Relaxed crystal structures

Li2Ca(CO3)2 (R-3), relaxed in r2SCAN+rVV10:
{"group": "R-3", "cell": {"a": 4.807, "c": 17.131}, "sites": [["Li", "6c", 0, 0, 0.2006], ["Ca", "3a", 0, 0, 0], ["C", "6c", 0, 0, 0.4203], ["O", "18f", 0.003, 0.2693, 0.4204]]}

Li3BO3 (P2/c), relaxed in r2SCAN+rVV10:
{"group": "P2/c", "cell": {"a": 3.072, "b": 4.614, "c": 8.513, "beta": 104.67}, "sites": [["Li", "2e", 0, 0.0844, 0.25], ["Li", "4g", 0.2913, 0.2296, 0.0272], ["B", "2f", 0.5, 0.6502, 0.25], ["O", "2f", 0.5, 0.3536, 0.25], ["O", "4g", 0.2987, 0.1964, 0.6099]]}

Li5BO4 (Pmmn), relaxed in r2SCAN+rVV10:
{"group": "Pmmn", "origin": 2, "cell": {"a": 5.972, "b": 5.862, "c": 4.496}, "sites": [["B", "2a", 0.25, 0.25, 0.2794], ["O", "4e", 0.25, 0.0355, 0.0942], ["O", "4f", 0.0398, 0.25, 0.4684], ["Li", "8g", 0.9486, 0.9903, 0.2415], ["Li", "2b", 0.25, 0.75, 0.3243]]}

Li5BO4 (Aea2), relaxed in r2SCAN+rVV10:
{"group": "Aea2", "cell": {"a": 4.617, "b": 7.726, "c": 8.812}, "sites": [["B", "4a", 0, 0, 0], ["O", "8b", 0.7953, 0.0962, 0.8953], ["O", "8b", 0.8462, 0.8738, 0.104], ["Li", "8b", -0.0356, 0.3002, -0.0163], ["Li", "4a", 0, 0, 0.2664], ["Li", "8b", 0.0251, 0.6698, 0.2299]]}

Li5BO4 (P21/m), relaxed in r2SCAN+rVV10:
{"group": "P2_1/m", "cell": {"a": 5.226, "b": 5.992, "c": 4.81, "beta": 90.29}, "sites": [["B", "2e", 0.8219, 0.25, 0.8611], ["O", "2e", 0.8081, 0.25, 0.1743], ["O", "2e", 0.0928, 0.25, 0.7645], ["O", "4f", 0.6865, 0.0425, 0.7501], ["Li", "2e", 0.1565, 0.25, 0.1707], ["Li", "4f", 0.3321, 0.0272, 0.8501], ["Li", "2e", 0.555, 0.25, 0.4703], ["Li", "2c", 0, 0, 0.5]]}

Li3Sc(BO3)2 (P21/c), relaxed in r2SCAN+rVV10:
{"group": "P2_1/n", "cell": {"a": 4.753, "b": 5.901, "c": 8.117, "beta": 89.35}, "sites": [["Sc", "2a", 0, 0, 0], ["Li", "2c", 0, 0.5, 0], ["Li", "4e", 0.0165, 0.2499, 0.2962], ["B", "4e", 0.4842, 0.3078, 0.124], ["O", "4e", 0.3103, 0.2486, -0.0045], ["O", "4e", 0.7671, 0.2647, 0.1106], ["O", "4e", 0.3683, 0.4185, 0.2585]]}

Li5BO4 (Pbca), relaxed in r2SCAN+rVV10:
{"group": "Pbca", "cell": {"a": 8.632, "b": 8.339, "c": 8.706}, "sites": [["B", "8c", 0.1447, 0.1144, 0.135], ["O", "8c", 0.2362, 0.0127, 0.0265], ["O", "8c", 0.0307, 0.2232, 0.0506], ["O", "8c", 0.0518, 0.0048, 0.2424], ["O", "8c", 0.2452, 0.2161, 0.2355], ["Li", "8c", 0.1211, 0.3964, 0.1635], ["Li", "8c", 0.1207, 0.1416, 0.4009], ["Li", "8c", 0.8833, 0.0829, 0.14], ["Li", "8c", 0.1067, 0.8354, 0.1141], ["Li", "8c", 0.3473, 0.3581, 0.3808]]}

Li5BO4 (Cmcm), relaxed in r2SCAN+rVV10:
{"group": "Cmcm", "cell": {"a": 5.906, "b": 8.83, "c": 6.046}, "sites": [["B", "4c", 0, 0.3534, 0.25], ["O", "8g", 0.2106, 0.4506, 0.25], ["O", "8f", 0, 0.2552, 0.4546], ["Li", "4c", 0, 0.8465, 0.25], ["Li", "16h", 0.2426, 0.3789, 0.5523]]}

Li5BO4 (I41/amd), relaxed in r2SCAN+rVV10:
{"group": "I4_1/amd", "origin": 2, "cell": {"a": 6.19, "c": 8.194}, "sites": [["Li", "4a", 0, 0.75, 0.125], ["Li", "16g", 0.2537, 0.5037, 0.875], ["B", "4b", 0, 0.25, 0.375], ["O", "16h", 0, 0.0483, 0.263]]}

Li5BO4 (I41md), relaxed in r2SCAN+rVV10:
{"group": "I4_1md", "cell": {"a": 6.068, "c": 9.096}, "sites": [["B", "4a", 0, 0, 0], ["Li", "4a", 0, 0, 0.2574], ["O", "8b", 0.2121, 0, 0.1068], ["O", "8b", 0, 0.2012, 0.913], ["Li", "16c", 0.2388, 0.2883, 0.0178]]}
